Relaxed structures from a DFT study of one added water molecule (whole or as two hydroxyls) in amorphous In-Ga oxide (In:Ga = 1:1)

They can include metastable forms and reference structures, such as a clean host or a free molecule. Learned potentials proposed many of the starting structures, and made any amorphous part.

A periodic cell (Ga36H2In36O109), relaxed in r2SCAN:
183
Lattice="13.2648 0 0 0 13.2648 0 0 0 13.2648" pbc="T T T"
Ga 10.167 4.796 0.016
In 3.597 6.909 0.041
In 4.041 0.175 0.147
In 3.299 3.566 0.176
Ga 6.888 3.203 0.274
O 8.037 4.686 0.307
O 1.166 3.684 0.427
In 3.918 10.26 0.748
O 7.683 11.917 0.722
O 7.988 1.829 0.751
Ga 7.046 6.166 0.79
In 12.56 2.532 0.91
O 11.899 8.298 0.93
In 7.499 9.699 0.912
O 9.594 9.876 0.941
O 5.233 3.182 1.05
O 8.084 7.675 0.983
O 10.426 3.006 1.214
Ga 10.41 11.522 1.32
O 2.423 0.66 1.428
O 3.29 5.346 1.358
O 4.12 8.293 1.51
In 0.621 8.586 1.513
O 4.668 12.035 1.586
O 1.933 10.287 1.715
In 0.906 12.348 1.711
O 10.306 5.616 1.751
In 10.084 7.774 1.976
O 9.933 13.188 1.984
O 13.008 0.854 2.097
Ga 6.408 12.104 2.072
In 1.344 4.806 2.353
O 12.01 11.484 2.375
O 6.369 5.798 2.489
O 0.723 6.758 2.454
In 8.442 1.246 2.72
O 2.806 3.242 2.687
O 12.684 3.778 2.663
Ga 10.528 4.048 2.824
In 4.795 4.262 2.814
O 6.934 10.497 2.812
O 6.561 0.455 2.885
Ga 2.375 1.502 3.065
In 11.455 0.236 3.382
O 10.518 9.422 3.367
In 4.233 7.686 3.508
O 9.092 2.967 3.678
O 0.257 9.265 3.653
O 1.564 12.218 3.695
O 8.981 7.39 3.841
Ga 7.261 6.623 3.883
O 4.252 9.851 3.863
In 2.235 10.217 3.911
Ga 12.06 10.351 3.913
O 4.095 5.618 4.2
O 5.872 3.094 4.271
O 3.553 0.997 4.369
In 0.401 7.168 4.479
O 6.108 7.89 4.458
In 5.561 1.045 4.596
O 1.026 1.682 4.589
O 10.969 4.476 4.585
O 1.146 5.075 4.631
O 2.425 7.884 4.63
O 9.033 0.436 4.727
O 11.431 1.796 4.73
In 6.127 10.043 4.692
In 12.834 3.41 4.774
Ga 9.655 9.105 4.922
O 12.328 12.164 4.902
Ga 0.645 13.116 4.996
O 7.773 5.394 5.164
Ga 9.652 2.146 5.335
In 9.901 6.054 5.323
O 11.801 7.071 5.292
Ga 2.829 5.236 5.461
O 8.231 10.208 5.486
Ga 6.845 3.897 5.604
O 6.088 12.557 5.587
O 11.414 9.859 5.723
O 2.179 10.086 6.008
In 8.165 12.308 6.057
In 2.623 1.655 6.166
O 7.833 2.516 6.36
O 9.572 7.988 6.457
Ga 2.558 8.29 6.505
O 1.706 13.078 6.497
O 2.608 3.718 6.551
O 3.369 6.498 6.743
O 4.616 1.638 6.815
O 5.943 9.453 6.762
O 12.833 3.868 6.929
O 0.836 7.685 6.95
O 5.665 4.407 7.028
In 11.737 11.49 6.956
In 11.722 8.102 7.083
O 10.226 2.374 7.238
O 9.897 5.219 7.235
Ga 2.146 11.433 7.185
In 7.841 8.816 7.319
O 9.848 12.364 7.274
O 12.221 0.205 7.413
In 5.212 6.408 7.613
Ga 11.14 3.95 7.726
O 3.892 11.661 7.734
In 5.357 13.189 7.736
Ga 1.18 3.704 7.809
O 7.194 6.858 7.848
Ga 4.971 3.034 8.006
Ga 4.849 10.114 8.014
O 0.508 11.244 8.025
O 7.082 12.188 7.975
O 3.568 8.758 8.056
Ga 10.544 0.71 8.155
Ga 8.09 2.35 8.23
O 1.496 1.965 8.335
Ga 8.58 5.743 8.454
O 11.464 9.709 8.517
Ga 0.85 6.76 8.558
O 12.297 6.824 8.649
O 8.356 10.025 8.837
O 6.307 2.027 8.854
O 1.717 5.138 8.872
In 0.209 0.132 9.022
O 8.829 0.843 9.005
O 8.29 3.994 9.132
Ga 8.323 12.139 9.313
O 9.552 6.97 9.435
O 3.888 3.348 9.512
O 11.346 4.22 9.519
O 4.352 0.464 9.581
Ga 9.966 9.883 9.637
O 4.759 6.079 9.657
In 13.203 10.117 9.723
O 11.563 1.099 9.771
O 5.088 10.1 9.839
O 1.568 7.773 9.912
H 3.769 13.033 9.922
Ga 3.258 5.075 10.027
O 10.018 11.712 9.957
In 3.289 8.975 10.173
O 1.825 0.054 10.38
In 2.325 2.042 10.355
In 11.338 6.154 10.369
O 12.818 11.992 10.548
O 1.834 10.362 10.551
In 5.471 1.74 10.846
O 7.497 5.877 10.845
O 0.588 3.03 10.926
O 7.345 11.653 10.922
In 11.668 2.807 10.987
Ga 8.061 4.14 11.01
Ga 8.709 7.364 11.091
O 7.042 8.301 11.052
Ga 6.385 10.052 11.143
Ga 5.813 6.837 11.166
O 9.696 9 11.221
O 13.233 6.039 11.323
O 12.558 8.832 11.251
In 11.03 12.898 11.347
Ga 0.693 7.684 11.566
O 4.228 7.864 11.567
Ga 1.631 11.889 11.553
O 6.637 3.195 11.682
O 9.568 3.395 11.847
O 2.663 4.953 11.763
O 9.099 0.392 12.02
O 3.612 1.957 12.084
Ga 0.623 4.496 12.075
O 10.053 6.302 12.064
O 5.899 0.433 12.401
Ga 7.519 12.806 12.406
O 3.211 11.735 12.541
O 11.482 1.38 12.61
O 12.006 4.152 12.676
In 11.098 9.394 12.657
O 5.612 6.132 12.9
O 5.84 10.018 12.93
O 11.235 11.487 12.906
H 12.776 11.773 12.898
O 1.683 7.924 13.048
O 0.492 11.927 13.018
Ga 9.63 1.847 13.081

A periodic cell (Ga36H2In36O109), relaxed in HSE06:
183
Lattice="13.2648 0 0 0 13.2648 0 0 0 13.2648" pbc="T T T"
In 3.604 6.943 0.044
In 4.036 0.172 0.145
In 3.313 3.588 0.147
Ga 6.894 3.188 0.272
O 8.019 4.685 0.269
O 1.197 3.69 0.39
In 3.91 10.259 0.745
O 7.648 11.914 0.74
O 8.015 1.851 0.799
Ga 7.051 6.163 0.787
O 11.877 8.295 0.933
In 7.496 9.704 0.923
O 9.59 9.877 0.932
In 12.587 2.565 0.952
O 5.238 3.202 1.029
O 8.07 7.685 1.013
O 10.464 2.931 1.314
O 3.311 5.358 1.321
Ga 10.437 11.5 1.331
O 2.439 0.653 1.438
O 4.111 8.306 1.525
In 0.611 8.575 1.507
O 4.65 12.022 1.576
O 10.218 5.594 1.709
O 1.931 10.266 1.711
In 0.932 12.343 1.701
In 10.064 7.779 1.974
O 13.01 0.822 2.058
Ga 6.376 12.087 2.087
O 9.925 13.128 2.052
In 1.421 4.824 2.352
O 0.758 6.766 2.449
O 12.028 11.464 2.376
O 6.418 5.747 2.489
In 8.431 1.177 2.745
O 2.867 3.248 2.661
O 12.929 3.733 2.664
Ga 10.24 4.034 2.809
In 4.82 4.253 2.809
O 6.906 10.48 2.816
O 6.54 0.43 2.902
Ga 2.384 1.533 3.054
In 11.496 0.247 3.359
O 10.519 9.409 3.375
In 4.213 7.679 3.512
O 0.255 9.253 3.646
O 8.942 2.949 3.72
O 1.579 12.179 3.675
O 8.996 7.371 3.845
Ga 7.282 6.594 3.881
O 4.252 9.823 3.915
In 2.236 10.193 3.909
Ga 12.067 10.344 3.906
O 4.068 5.619 4.156
O 5.851 3.099 4.3
O 3.55 1.014 4.364
O 10.954 4.532 4.424
O 6.105 7.847 4.427
In 0.407 7.157 4.459
In 5.549 1.057 4.599
O 1.025 1.667 4.562
O 2.417 7.89 4.64
O 11.357 1.838 4.657
In 12.793 3.428 4.709
O 1.157 5.114 4.652
In 6.147 9.959 4.685
O 8.967 0.424 4.763
Ga 9.666 9.119 4.935
O 12.347 12.194 4.889
Ga 0.69 13.101 4.965
O 7.792 5.382 5.171
In 9.939 6.064 5.323
O 11.831 7.071 5.324
Ga 9.598 2.104 5.357
Ga 2.835 5.252 5.46
O 8.225 10.203 5.484
Ga 6.856 3.89 5.611
O 6.089 12.636 5.647
O 11.423 9.884 5.719
O 2.157 10.095 6.003
In 2.617 1.665 6.145
In 8.143 12.291 6.098
O 7.836 2.531 6.4
O 2.595 3.717 6.531
O 9.591 7.999 6.458
Ga 2.554 8.303 6.507
O 1.723 13.086 6.479
O 3.413 6.514 6.722
O 4.583 1.635 6.844
O 5.968 9.445 6.771
O 12.812 3.851 6.876
In 11.748 11.521 6.936
O 5.667 4.389 7.038
O 0.846 7.71 6.982
In 11.754 8.134 7.083
O 10.232 2.345 7.231
O 9.91 5.184 7.208
Ga 2.147 11.441 7.18
In 7.855 8.794 7.335
O 9.853 12.363 7.27
O 12.208 0.209 7.446
In 5.227 6.37 7.625
Ga 11.143 3.909 7.719
O 3.896 11.647 7.724
In 5.343 13.178 7.725
Ga 1.16 3.707 7.769
O 7.204 6.835 7.829
Ga 4.955 3.023 8.017
Ga 4.853 10.106 8.009
O 0.513 11.277 8.031
O 7.071 12.19 8.007
O 3.551 8.779 8.054
Ga 10.529 0.698 8.179
O 1.461 1.985 8.348
Ga 8.066 2.349 8.265
Ga 8.591 5.712 8.423
O 11.483 9.736 8.514
Ga 0.854 6.775 8.571
O 12.304 6.867 8.662
O 1.7 5.139 8.837
O 8.378 10.02 8.823
O 6.294 2.048 8.88
In 0.201 0.158 9.036
O 8.815 0.84 9.017
O 8.313 3.991 9.157
Ga 8.305 12.144 9.343
O 9.547 6.935 9.408
O 3.857 3.358 9.499
O 11.364 4.2 9.508
O 4.383 0.448 9.582
Ga 9.982 9.909 9.626
O 4.748 6.09 9.655
In 13.195 10.171 9.733
O 11.544 1.105 9.795
O 5.092 10.08 9.833
O 1.611 7.72 9.947
H 3.719 13.085 9.897
Ga 3.238 5.088 10.001
O 10.004 11.727 9.983
In 3.285 8.977 10.164
In 11.335 6.134 10.331
O 1.841 0.072 10.369
In 2.301 2.073 10.359
O 1.838 10.372 10.531
O 12.818 12.031 10.556
In 5.459 1.73 10.856
O 0.567 3.041 10.929
O 7.485 5.884 10.853
O 7.339 11.65 10.948
In 11.672 2.808 11.007
Ga 8.058 4.155 11.039
Ga 8.709 7.366 11.047
O 7.05 8.31 11.044
Ga 5.811 6.854 11.171
O 9.74 8.977 11.185
Ga 6.37 10.051 11.153
O 13.198 6.046 11.343
O 12.602 8.886 11.271
In 11.024 12.91 11.373
Ga 1.655 11.899 11.539
Ga 0.688 7.683 11.566
O 4.226 7.88 11.564
O 6.66 3.158 11.681
O 2.652 4.947 11.729
O 9.578 3.41 11.881
O 10.058 6.305 12.017
O 9.101 0.391 12.072
O 3.609 1.961 12.072
Ga 0.63 4.507 12.071
O 5.896 0.443 12.421
Ga 7.514 12.807 12.428
O 3.218 11.736 12.541
O 11.481 1.401 12.628
In 11.1 9.392 12.649
O 11.995 4.15 12.707
O 5.615 6.175 12.908
O 5.842 10.002 12.941
O 11.247 11.478 12.91
H 12.811 11.773 12.886
O 0.518 11.93 13.008
Ga 9.647 1.859 13.116
O 1.672 7.91 13.053
Ga 10.195 4.833 13.23

A periodic cell (Ga36In36O108), relaxed in r2SCAN:
180
Lattice="13.2648 0 0 0 13.2648 0 0 0 13.2648" pbc="T T T"
In 3.876 0.276 0.093
In 3.387 3.648 0.119
Ga 6.926 3.185 0.333
O 8.046 4.678 0.325
O 1.265 3.699 0.413
O 7.713 11.914 0.666
O 8.052 1.832 0.8
Ga 7.024 6.143 0.783
In 7.52 9.676 0.813
In 12.652 2.553 0.925
O 8.078 7.645 0.941
O 11.9 8.267 0.911
O 9.588 9.83 0.972
O 5.259 3.178 1.082
O 10.518 2.942 1.279
O 3.344 5.317 1.393
In 4.18 10.081 1.383
Ga 10.393 11.49 1.362
O 4.589 12.077 1.371
In 0.61 8.549 1.528
O 2.544 0.887 1.608
O 4.193 8.061 1.569
In 1.158 12.422 1.604
O 10.294 5.574 1.724
O 1.951 10.255 1.691
O 13.04 0.73 1.91
In 10.074 7.75 1.945
Ga 6.354 12.167 1.899
O 9.896 13.121 2.092
In 1.444 4.81 2.402
O 11.996 11.437 2.391
O 6.394 5.76 2.503
O 0.788 6.756 2.507
O 6.615 10.448 2.578
O 12.964 3.671 2.689
O 6.464 0.463 2.802
In 8.397 1.171 2.77
Ga 10.282 4.002 2.811
In 4.861 4.204 2.886
O 2.883 3.374 3.086
Ga 2.45 1.623 3.248
In 11.572 0.187 3.294
O 10.527 9.359 3.365
In 4.233 7.583 3.577
O 4.179 9.876 3.628
O 8.947 2.96 3.71
O 0.226 9.22 3.677
O 1.563 12.178 3.665
O 8.983 7.347 3.822
Ga 7.249 6.632 3.889
In 2.143 10.171 3.949
Ga 12.039 10.331 3.919
O 5.881 2.958 4.33
O 4.226 5.592 4.305
O 6.12 7.958 4.41
O 3.546 0.883 4.513
O 10.964 4.465 4.461
In 0.407 7.141 4.535
O 1.018 1.639 4.643
O 11.355 1.774 4.607
In 6.072 10.129 4.616
In 5.563 0.874 4.652
In 12.812 3.378 4.745
O 1.174 5.127 4.729
O 2.451 7.925 4.655
O 8.85 0.461 4.805
Ga 9.636 9.04 4.899
O 12.345 12.119 4.915
Ga 0.676 13.059 4.994
O 7.747 5.39 5.167
In 9.901 6.008 5.311
O 11.785 7.029 5.317
O 6.14 12.22 5.258
Ga 9.611 2.105 5.353
O 8.209 10.144 5.421
Ga 2.879 5.206 5.482
Ga 6.86 3.854 5.592
O 11.374 9.823 5.727
O 2.223 10.115 6.033
In 8.083 12.236 6.06
In 2.643 1.609 6.279
O 7.888 2.563 6.419
O 9.539 7.947 6.452
Ga 2.568 8.299 6.539
O 2.689 3.708 6.572
O 1.614 13.057 6.582
O 5.887 9.428 6.721
O 3.404 6.524 6.752
O 4.659 1.518 6.912
O 12.842 3.863 6.893
O 0.83 7.715 6.934
O 5.687 4.371 7.019
In 11.656 11.432 6.973
In 11.66 8.076 7.094
O 10.282 2.342 7.221
O 9.918 5.189 7.231
O 12.092 0.163 7.315
In 7.801 8.818 7.27
Ga 2.131 11.42 7.26
O 9.737 12.297 7.333
In 5.256 6.361 7.59
Ga 11.164 3.92 7.728
O 3.885 11.696 7.745
Ga 1.213 3.776 7.761
O 7.22 6.853 7.853
Ga 4.982 3.014 8.008
Ga 4.843 10.143 7.993
O 6.964 12.263 7.951
O 3.504 8.839 8.093
O 0.475 11.24 8.095
Ga 10.49 0.685 8.176
O 1.493 2.014 8.232
Ga 8.082 2.376 8.277
In 5.219 13.245 8.258
Ga 8.611 5.742 8.455
Ga 0.833 6.805 8.549
O 11.471 9.693 8.54
O 12.283 6.783 8.616
In 0.197 0.242 8.773
O 1.732 5.21 8.844
O 8.377 10.06 8.766
O 6.33 2.071 8.917
O 8.813 0.848 9.018
O 8.34 4.011 9.185
Ga 8.331 12.108 9.219
O 3.862 3.421 9.449
O 9.577 6.972 9.441
O 11.388 4.169 9.523
O 4.801 6.097 9.633
Ga 9.96 9.89 9.648
In 0.008 10.009 9.744
O 11.608 1.018 9.752
O 5.094 10.131 9.826
O 4.19 0.633 9.871
O 1.435 7.959 9.868
Ga 3.283 5.111 9.992
O 10.028 11.719 9.968
O 1.602 0.115 10.193
In 3.289 9.026 10.202
In 2.455 1.953 10.258
In 11.362 6.119 10.355
O 1.895 10.435 10.677
O 12.834 11.815 10.802
In 5.504 1.768 10.936
O 0.702 3.016 10.883
O 7.525 5.896 10.887
O 7.329 11.674 10.874
In 11.789 2.752 10.972
O 7.044 8.321 11.041
Ga 8.103 4.165 11.072
Ga 8.729 7.377 11.097
O 0.032 5.988 11.24
Ga 5.824 6.849 11.153
O 9.678 9.027 11.241
Ga 6.366 10.068 11.153
O 12.517 8.766 11.263
Ga 1.333 12.03 11.371
In 11.049 12.857 11.412
O 4.205 7.832 11.53
Ga 0.668 7.648 11.582
O 6.693 3.192 11.738
O 2.721 5.045 11.751
O 9.628 3.422 11.895
O 9.111 0.426 12.019
Ga 0.704 4.469 12.048
O 3.605 2.029 12.117
O 10.103 6.303 12.051
Ga 7.527 12.826 12.357
O 5.867 0.405 12.476
O 11.522 1.385 12.598
O 12.082 4.133 12.676
In 11.12 9.445 12.665
O 5.6 6.11 12.875
O 5.798 10 12.938
O 11.208 11.498 12.98
O 2.078 12.411 12.956
Ga 9.677 1.857 13.1
O 1.654 7.839 13.066
Ga 10.253 4.804 13.244
In 3.573 6.863 13.259

A periodic cell (Ga36H2In36O109), relaxed in r2SCAN:
183
Lattice="13.2648 0 0 0 13.2648 0 0 0 13.2648" pbc="T T T"
Ga 6.921 3.168 0.321
O 8.039 4.691 0.252
In 3.294 3.287 0.358
O 1.198 3.692 0.431
O 7.661 11.913 0.652
O 8.085 1.864 0.834
Ga 7.034 6.143 0.786
In 7.526 9.687 0.842
O 11.867 8.222 0.916
O 9.599 9.848 0.934
In 12.674 2.527 0.96
O 8.091 7.65 0.976
O 5.309 3.202 1.132
In 4.15 9.999 1.331
O 2.863 1.415 1.415
O 3.327 5.158 1.409
Ga 10.429 11.468 1.366
O 4.505 12.026 1.389
O 10.578 2.704 1.462
In 0.597 8.433 1.526
O 4.083 7.972 1.556
O 1.893 10.134 1.649
In 0.739 12.1 1.614
O 10.272 5.505 1.703
Ga 6.287 12.157 1.874
O 13.098 0.722 2.017
In 10.069 7.733 1.955
O 9.901 13.021 2.193
O 12.086 11.36 2.33
In 1.449 4.784 2.46
O 6.412 5.769 2.507
O 0.723 6.693 2.562
O 6.635 10.468 2.598
O 13 3.63 2.737
O 6.466 0.435 2.796
In 8.396 1.158 2.781
Ga 10.272 3.953 2.82
In 4.863 4.216 2.907
Ga 2.469 1.647 3.179
In 11.541 0.287 3.346
O 2.869 3.428 3.348
O 10.488 9.435 3.355
O 1.587 12.138 3.55
In 4.251 7.571 3.572
O 4.189 9.846 3.579
O 8.917 2.959 3.747
O 0.215 9.193 3.695
O 9.007 7.354 3.823
Ga 7.263 6.642 3.888
In 2.154 10.124 3.909
Ga 12.043 10.314 3.934
O 5.881 2.951 4.338
O 4.265 5.606 4.346
O 3.515 0.818 4.436
O 10.972 4.49 4.441
O 6.141 7.976 4.395
In 5.534 0.871 4.609
O 1.015 1.616 4.602
In 0.399 7.134 4.587
O 2.456 7.915 4.64
In 6.059 10.142 4.615
O 11.332 1.806 4.707
O 8.839 0.467 4.816
In 12.808 3.393 4.784
O 1.153 5.136 4.816
Ga 9.618 9.053 4.894
O 12.353 12.132 4.857
Ga 0.732 13.025 4.895
O 7.751 5.399 5.169
In 9.898 6 5.329
O 11.758 7.052 5.327
O 6.113 12.237 5.301
Ga 9.566 2.113 5.397
O 8.19 10.149 5.431
Ga 2.892 5.169 5.483
Ga 6.861 3.859 5.587
O 11.374 9.839 5.73
O 2.26 10.117 5.992
In 8.087 12.232 6.063
In 2.611 1.606 6.206
O 7.886 2.584 6.444
O 9.521 7.963 6.45
Ga 2.57 8.296 6.519
O 1.638 13.026 6.498
O 2.702 3.685 6.609
O 5.858 9.408 6.72
O 4.629 1.537 6.847
O 3.39 6.521 6.761
O 12.83 3.842 6.93
O 0.824 7.728 6.92
O 5.679 4.38 7.008
In 11.674 11.453 6.955
In 11.63 8.095 7.103
O 9.901 5.175 7.248
Ga 2.164 11.421 7.222
O 10.251 2.327 7.278
In 7.782 8.82 7.28
O 9.759 12.31 7.311
O 12.112 0.151 7.372
In 5.242 6.357 7.6
Ga 1.21 3.746 7.787
Ga 11.145 3.901 7.753
O 3.898 11.7 7.772
O 7.206 6.852 7.857
O 6.972 12.224 7.948
Ga 4.939 3.025 7.966
Ga 4.827 10.129 8
In 5.261 0.009 8.134
O 3.438 8.873 8.095
O 0.543 11.234 8.111
Ga 10.479 0.664 8.21
O 1.484 1.972 8.247
Ga 8.078 2.385 8.307
Ga 8.585 5.734 8.476
Ga 0.831 6.795 8.522
O 11.501 9.72 8.541
O 12.281 6.795 8.602
O 1.725 5.206 8.846
O 8.388 10.066 8.763
In 0.183 0.192 8.864
O 6.296 2.071 8.874
O 8.779 0.83 9.038
O 8.336 4.01 9.228
Ga 8.288 12.106 9.261
O 3.857 3.409 9.445
O 9.568 6.995 9.413
O 11.362 4.167 9.543
O 4.775 6.113 9.646
Ga 9.98 9.923 9.628
In 0.066 9.989 9.735
O 4.232 0.589 9.799
O 11.584 1.027 9.789
O 5.094 10.021 9.82
O 1.381 7.993 9.851
Ga 3.276 5.097 10.024
O 9.996 11.744 9.98
In 3.264 8.967 10.207
O 1.612 0.098 10.285
In 2.422 1.966 10.255
In 11.341 6.123 10.32
O 12.782 11.828 10.706
H 4.107 12.729 10.707
O 7.522 5.935 10.849
O 1.931 10.465 10.825
In 5.491 1.803 10.916
O 0.675 3.03 10.887
O 7.282 11.698 10.899
In 11.781 2.769 11.008
Ga 8.101 4.21 11.131
Ga 8.714 7.426 11.063
O 7.038 8.361 11.083
O 13.258 5.97 11.22
Ga 5.814 6.883 11.171
O 9.706 9.047 11.214
Ga 6.307 10.102 11.201
O 12.564 8.818 11.302
H 3.371 11.405 11.257
In 11.02 12.866 11.431
Ga 1.181 12.055 11.482
O 4.046 12.065 11.514
Ga 0.646 7.615 11.586
O 4.164 7.809 11.572
O 6.694 3.21 11.726
O 2.677 5.037 11.759
O 9.644 3.432 11.938
O 3.599 1.979 12.033
O 10.096 6.356 12.023
O 9.136 0.425 12.087
Ga 0.738 4.483 12.054
Ga 7.506 12.883 12.374
O 5.919 0.543 12.526
O 11.555 1.379 12.622
O 12.045 4.147 12.725
In 11.121 9.432 12.666
O 5.62 6.132 12.88
O 5.776 9.947 12.992
O 11.31 11.501 13.001
O 1.62 7.689 13.08
O 1.72 12.532 13.127
Ga 9.717 1.871 13.157
Ga 10.275 4.879 13.19
In 3.545 6.685 13.247
In 3.794 0.125 13.26

A periodic cell (Ga36H2In36O109), relaxed in HSE06:
183
Lattice="13.2648 0 0 0 13.2648 0 0 0 13.2648" pbc="T T T"
In 3.783 0.116 -0.001
O 8.005 4.697 0.246
Ga 6.918 3.168 0.333
In 3.284 3.262 0.397
O 1.196 3.682 0.411
O 7.655 11.909 0.652
Ga 7.025 6.149 0.796
O 8.101 1.883 0.854
O 11.852 8.234 0.921
In 7.524 9.685 0.861
O 9.591 9.846 0.941
In 12.682 2.528 0.957
O 8.083 7.655 1.006
O 5.307 3.207 1.144
O 2.867 1.391 1.425
O 3.313 5.156 1.379
In 4.145 9.992 1.353
Ga 10.432 11.462 1.369
O 4.509 12.009 1.369
O 10.598 2.699 1.46
In 0.586 8.424 1.525
O 4.067 7.974 1.567
In 0.747 12.085 1.627
O 10.261 5.498 1.678
O 1.887 10.113 1.665
Ga 6.282 12.151 1.866
O 13.085 0.703 1.99
In 10.06 7.733 1.956
O 9.906 12.994 2.237
O 12.098 11.336 2.311
In 1.459 4.797 2.454
O 6.419 5.763 2.518
O 0.714 6.693 2.565
O 6.624 10.469 2.6
O 13.053 3.604 2.733
O 6.478 0.423 2.792
In 8.403 1.14 2.784
Ga 10.249 3.949 2.801
In 4.875 4.213 2.914
Ga 2.476 1.654 3.187
In 11.559 0.294 3.335
O 2.884 3.43 3.297
O 10.496 9.418 3.363
O 1.597 12.118 3.549
In 4.251 7.574 3.577
O 4.187 9.843 3.59
O 8.925 2.94 3.742
O 0.218 9.188 3.706
O 9.015 7.342 3.83
Ga 7.266 6.638 3.898
In 2.154 10.108 3.92
Ga 12.048 10.309 3.924
O 4.246 5.606 4.319
O 3.531 0.845 4.445
O 5.884 2.942 4.355
O 10.982 4.51 4.395
O 6.139 7.976 4.384
In 5.542 0.858 4.591
O 1.028 1.604 4.59
In 0.404 7.131 4.586
O 2.46 7.912 4.646
In 6.063 10.139 4.615
O 11.329 1.808 4.684
O 8.801 0.475 4.832
In 12.798 3.392 4.763
O 1.164 5.146 4.802
O 12.361 12.142 4.834
Ga 9.62 9.055 4.897
Ga 0.748 13.017 4.886
O 7.758 5.388 5.167
In 9.918 5.999 5.322
O 11.774 7.051 5.348
O 6.123 12.234 5.285
Ga 9.565 2.098 5.397
O 8.194 10.149 5.428
Ga 2.893 5.181 5.483
Ga 6.866 3.852 5.599
O 11.382 9.85 5.729
O 2.27 10.11 5.999
In 8.079 12.227 6.069
In 2.614 1.601 6.212
O 9.53 7.97 6.45
O 7.903 2.604 6.47
Ga 2.576 8.288 6.526
O 1.658 13.018 6.479
O 2.685 3.68 6.583
O 3.428 6.523 6.747
O 5.882 9.434 6.729
O 4.612 1.526 6.881
O 12.833 3.837 6.905
O 0.839 7.718 6.926
In 11.662 11.459 6.944
O 5.675 4.361 7.019
In 11.634 8.109 7.102
O 9.909 5.159 7.23
Ga 2.17 11.419 7.221
O 10.282 2.31 7.25
In 7.787 8.813 7.279
O 9.761 12.32 7.293
O 12.119 0.126 7.395
In 5.25 6.324 7.624
Ga 11.152 3.884 7.735
Ga 1.209 3.744 7.771
O 7.208 6.841 7.838
O 3.904 11.688 7.778
Ga 4.937 3.01 7.986
Ga 4.827 10.115 8.008
O 6.972 12.264 7.952
O 3.447 8.861 8.104
O 0.567 11.247 8.132
In 5.241 0.001 8.155
Ga 10.48 0.666 8.205
O 1.479 1.974 8.244
Ga 8.058 2.387 8.33
Ga 8.589 5.715 8.45
Ga 0.822 6.809 8.534
O 11.511 9.738 8.537
O 12.275 6.831 8.613
O 8.402 10.071 8.74
O 1.716 5.215 8.823
In 0.178 0.189 8.885
O 6.287 2.074 8.904
O 8.786 0.839 9.032
O 8.332 4.015 9.24
Ga 8.28 12.114 9.264
O 3.833 3.418 9.437
O 9.56 6.961 9.402
O 11.373 4.15 9.525
Ga 9.985 9.94 9.619
O 4.77 6.109 9.651
In 0.065 10.016 9.747
O 4.23 0.602 9.811
O 11.582 1.031 9.788
O 5.087 10.023 9.83
O 1.373 8.005 9.861
Ga 3.259 5.107 10.014
O 9.985 11.754 9.981
In 3.255 8.978 10.209
O 1.59 0.132 10.312
In 2.421 1.979 10.258
In 11.332 6.097 10.295
O 12.782 11.85 10.716
H 4.092 12.74 10.719
O 1.94 10.488 10.814
In 5.481 1.798 10.942
O 0.679 3.046 10.871
O 7.506 5.941 10.868
O 7.282 11.694 10.901
In 11.802 2.767 11
Ga 8.714 7.418 11.038
O 7.041 8.363 11.07
Ga 8.087 4.223 11.153
O 13.232 5.984 11.226
Ga 5.808 6.895 11.181
O 9.734 9.025 11.185
Ga 6.305 10.097 11.208
H 3.354 11.417 11.249
O 12.598 8.879 11.339
In 11.007 12.877 11.431
Ga 1.182 12.065 11.489
O 4.021 12.079 11.513
Ga 0.632 7.623 11.588
O 4.148 7.811 11.562
O 6.699 3.19 11.736
O 2.65 5.072 11.735
O 9.639 3.452 11.949
O 3.593 1.986 12.047
Ga 0.749 4.494 12.04
O 10.101 6.347 11.994
O 9.13 0.434 12.098
Ga 7.506 12.876 12.376
O 5.915 0.528 12.526
O 11.549 1.391 12.607
O 12.053 4.14 12.711
In 11.107 9.433 12.666
O 5.611 6.174 12.895
O 5.79 9.935 13
O 11.262 11.498 12.985
O 1.603 7.682 13.085
O 1.718 12.507 13.141
Ga 9.717 1.891 13.15
Ga 10.306 4.889 13.169
In 3.536 6.697 13.246
